Relaxed crystal structures

FeOF (Pbam), relaxed in r2SCAN+U:
{"group": "Pbam", "cell": {"a": 6.576, "b": 13.131, "c": 3.038}, "sites": [["Fe", "4g", 0.7769, 0.8687, 0], ["Fe", "4h", 0.2372, 0.8639, 0.5], ["O", "4h", 0.9534, 0.8831, 0.5], ["O", "4g", 0.2547, 0.7745, 0], ["F", "4h", 0.5559, 0.8782, 0.5], ["F", "4g", 0.2694, 0.9733, 0]]}

FeOF (Pmc21), relaxed in r2SCAN+U:
{"group": "Pmc2_1", "cell": {"a": 3.028, "b": 4.85, "c": 9.825}, "sites": [["Fe", "2a", 0, 0.1524, 0], ["Fe", "2b", 0.5, 0.2769, 0.2731], ["O", "2a", 0, 0.8829, 0.8665], ["O", "2b", 0.5, 0.0647, 0.1098], ["F", "2a", 0, 0.4855, 0.1723], ["F", "2b", 0.5, 0.3888, 0.9031]]}

FeOF (P2/m), relaxed in r2SCAN+U:
{"group": "P2/m", "cell": {"a": 6.486, "b": 3.039, "c": 16.944, "beta": 101.05}, "sites": [["Fe", "1a", 0, 0, 0], ["Fe", "1e", 0.5, 0.5, 0], ["Fe", "2m", 0.5756, 0, 0.2091], ["Fe", "2n", 0.115, 0.5, 0.2115], ["Fe", "2m", 0.1705, 0, 0.3958], ["Fe", "2n", 0.7072, 0.5, 0.3927], ["O", "2n", 0.2052, 0.5, 0.0028], ["O", "2n", 0.3942, 0.5, 0.1973], ["O", "2m", 0.1329, 0, 0.2827], ["O", "2m", 0.6563, 0, 0.3218], ["O", "2n", 0.0006, 0.5, 0.4086], ["F", "2m", 0.5494, 0, 0.082], ["F", "2m", 0.0452, 0, 0.1259], ["F", "2n", 0.7913, 0.5, 0.1988], ["F", "2n", 0.3958, 0.5, 0.4033], ["F", "2m", 0.7177, 0, 0.4791]]}

FeOF (Pnma), relaxed in r2SCAN+U:
{"group": "Pnma", "cell": {"a": 18.907, "b": 3.041, "c": 4.79}, "sites": [["Fe", "4c", 0.0795, 0.25, 0.0137], ["Fe", "4c", 0.8214, 0.25, 0.4871], ["O", "4c", 0.8843, 0.25, 0.184], ["O", "4c", 0.141, 0.25, 0.3201], ["F", "4c", 0.9828, 0.25, 0.8016], ["F", "4c", 0.2383, 0.25, 0.7082]]}
